Relaxed crystal structures

Zr2Pd9Hg (P4/mmm), relaxed in r2SCAN:
{"group": "P4/mmm", "cell": {"a": 4.006, "c": 12.026}, "sites": [["Zr", "2g", 0, 0, 0.3299], ["Pd", "1c", 0.5, 0.5, 0], ["Pd", "2e", 0, 0.5, 0.5], ["Pd", "2h", 0.5, 0.5, 0.3366], ["Pd", "4i", 0, 0.5, 0.1733], ["Hg", "1a", 0, 0, 0]]}

Ca2Pd9Hg (P4/mmm), relaxed in r2SCAN:
{"group": "P4/mmm", "cell": {"a": 4.032, "c": 12.374}, "sites": [["Ca", "2g", 0, 0, 0.3315], ["Pd", "1c", 0.5, 0.5, 0], ["Pd", "2e", 0, 0.5, 0.5], ["Pd", "2h", 0.5, 0.5, 0.3328], ["Pd", "4i", 0, 0.5, 0.1617], ["Hg", "1a", 0, 0, 0]]}

Na2Pd9Hg (P4/mmm), relaxed in r2SCAN:
{"group": "P4/mmm", "cell": {"a": 3.984, "c": 11.967}, "sites": [["Na", "2g", 0, 0, 0.3352], ["Pd", "1c", 0.5, 0.5, 0], ["Pd", "2e", 0, 0.5, 0.5], ["Pd", "2h", 0.5, 0.5, 0.3357], ["Pd", "4i", 0, 0.5, 0.1687], ["Hg", "1a", 0, 0, 0]]}

CaPd9Hg2 (I4/mmm), relaxed in r2SCAN:
{"group": "I4/mmm", "cell": {"a": 4.007, "c": 24.559}, "sites": [["Ca", "2a", 0, 0, 0], ["Pd", "2b", 0, 0, 0.5], ["Pd", "8g", 0, 0.5, 0.0861], ["Hg", "4e", 0, 0, 0.1683], ["Pd", "4e", 0, 0, 0.3322], ["Pd", "4d", 0, 0.5, 0.25]]}

SrPd9Hg2 (I4/mmm), relaxed in r2SCAN:
{"group": "I4/mmm", "cell": {"a": 4.061, "c": 24.645}, "sites": [["Sr", "2a", 0, 0, 0], ["Pd", "2b", 0, 0, 0.5], ["Pd", "8g", 0, 0.5, 0.0902], ["Hg", "4e", 0, 0, 0.1702], ["Pd", "4e", 0, 0, 0.3303], ["Pd", "4d", 0, 0.5, 0.25]]}

Ba3Pd8Hg (R3m), relaxed in r2SCAN:
{"group": "R3m", "cell": {"a": 5.668, "c": 27.132}, "sites": [["Ba", "3a", 0, 0, 0], ["Ba", "3a", 0, 0, 0.1395], ["Ba", "3a", 0, 0, 0.8616], ["Pd", "3a", 0, 0, 0.5003], ["Pd", "3a", 0, 0, 0.3331], ["Hg", "3a", 0, 0, 0.6676], ["Pd", "9b", 0.4982, 0.5018, 0.0834], ["Pd", "9b", 0.4987, 0.5013, 0.9179]]}

K3Pd8Hg (R3m), relaxed in r2SCAN:
{"group": "R3m", "cell": {"a": 5.539, "c": 26.859}, "sites": [["K", "3a", 0, 0, 0], ["K", "3a", 0, 0, 0.1416], ["K", "3a", 0, 0, 0.8575], ["Pd", "3a", 0, 0, 0.5009], ["Pd", "3a", 0, 0, 0.332], ["Hg", "3a", 0, 0, 0.6672], ["Pd", "9b", 0.498, 0.502, 0.0832], ["Pd", "9b", 0.4991, 0.5009, 0.9169]]}

K3Pd8Hg (R3m), relaxed in BEEF-vdW:
{"group": "R3m", "cell": {"a": 5.7, "c": 27.572}, "sites": [["K", "3a", 0, 0, 0], ["K", "3a", 0, 0, 0.1415], ["K", "3a", 0, 0, 0.8579], ["Pd", "3a", 0, 0, 0.5009], ["Pd", "3a", 0, 0, 0.3322], ["Hg", "3a", 0, 0, 0.6673], ["Pd", "9b", 0.4976, 0.5024, 0.083], ["Pd", "9b", 0.4992, 0.5008, 0.9173]]}

Ba2Pd9Hg (P-6m2), relaxed in BEEF-vdW:
{"group": "P-6m2", "cell": {"a": 5.701, "c": 9.01}, "sites": [["Ba", "1a", 0, 0, 0], ["Ba", "1b", 0, 0, 0.5], ["Hg", "1c", "1/3", "2/3", 0], ["Pd", "1d", "1/3", "2/3", 0.5], ["Pd", "1e", "2/3", "1/3", 0], ["Pd", "1f", "2/3", "1/3", 0.5], ["Pd", "6n", 0.5009, 0.4991, 0.2525]]}

K3Pd8Hg (R-3m), relaxed in r2SCAN:
{"group": "R-3m", "cell": {"a": 5.576, "c": 26.763}, "sites": [["K", "3a", 0, 0, 0], ["K", "6c", 0, 0, 0.1391], ["Hg", "3b", 0, 0, 0.5], ["Pd", "6c", 0, 0, 0.3327], ["Pd", "18h", 0.5002, 0.4998, 0.08]]}

K3Pd8Hg (P63/mmc), relaxed in r2SCAN:
{"group": "P6_3/mmc", "cell": {"a": 5.557, "c": 17.777}, "sites": [["K", "2c", "1/3", "2/3", 0.25], ["K", "4f", "1/3", "2/3", 0.0385], ["Pd", "2a", 0, 0, 0], ["Hg", "2b", 0, 0, 0.25], ["Pd", "2d", "1/3", "2/3", 0.75], ["Pd", "12k", 0.8319, 0.6638, 0.1252]]}

K3Pd8Hg (P3m1), relaxed in r2SCAN:
{"group": "P3m1", "cell": {"a": 5.465, "c": 8.98}, "sites": [["Hg", "1b", "1/3", "2/3", 0.09], ["K", "1b", "1/3", "2/3", 0.4752], ["K", "1c", "2/3", "1/3", 0.6026], ["K", "1c", "2/3", "1/3", 0.9736], ["Pd", "1a", 0, 0, 0.0411], ["Pd", "1a", 0, 0, 0.5422], ["Pd", "3d", 0.8334, 0.1666, 0.2805], ["Pd", "3d", 0.167, 0.833, 0.7978]]}

K3Pd8Hg (Cm), relaxed in r2SCAN:
{"group": "Cm", "cell": {"a": 9.767, "b": 5.473, "c": 9.491, "beta": 109.47}, "sites": [["K", "2a", 0, 0, 0], ["K", "2a", 0.1548, 0, 0.4481], ["K", "2a", 0.8654, 0, 0.592], ["Pd", "2a", 0.5051, 0, 0.5152], ["Pd", "2a", 0.3137, 0, 0.0092], ["Pd", "2a", 0.6937, 0, 0.0146], ["Hg", "2a", 0.5851, 0, 0.2459], ["Pd", "4b", 0.3427, 0.251, 0.2639], ["Pd", "2a", 0.4278, 0, 0.7779], ["Pd", "4b", 0.6716, 0.2503, 0.7629]]}

CaPd9Hg2 (I4/mmm), relaxed in r2SCAN:
{"group": "I4/mmm", "cell": {"a": 4.076, "c": 23.77}, "sites": [["Ca", "2a", 0, 0, 0], ["Pd", "2b", 0, 0, 0.5], ["Pd", "8g", 0, 0.5, 0.0858], ["Pd", "4e", 0, 0, 0.1681], ["Hg", "4e", 0, 0, 0.3321], ["Pd", "4d", 0, 0.5, 0.25]]}

CaPd9Hg2 (R-3m), relaxed in r2SCAN:
{"group": "R-3m", "cell": {"a": 5.299, "c": 26.061}, "sites": [["Ca", "3a", 0, 0, 0], ["Hg", "6c", 0, 0, 0.1397], ["Pd", "3b", 0, 0, 0.5], ["Pd", "6c", 0, 0, 0.3336], ["Pd", "18h", 0.5021, 0.4979, 0.0859]]}

CaMg2Pd9 (R-3), relaxed in r2SCAN:
{"group": "R-3", "cell": {"a": 4.939, "c": 27.083}, "sites": [["Ca", "3a", 0, 0, 0], ["Mg", "6c", 0, 0, 0.1637], ["Pd", "3b", 0, 0, 0.5], ["Pd", "6c", 0, 0, 0.3331], ["Pd", "18f", 0.997, 0.3455, 0.0861]]}

CaPd9Hg2 (Fmmm), relaxed in r2SCAN:
{"group": "Fmmm", "cell": {"a": 17.321, "b": 5.756, "c": 7.914}, "sites": [["Ca", "4a", 0, 0, 0], ["Hg", "8g", 0.3351, 0, 0], ["Pd", "4b", 0, 0, 0.5], ["Pd", "8g", 0.1708, 0, 0], ["Pd", "8f", 0.25, 0.25, 0.25], ["Pd", "16l", 0.085, 0.25, 0.25]]}
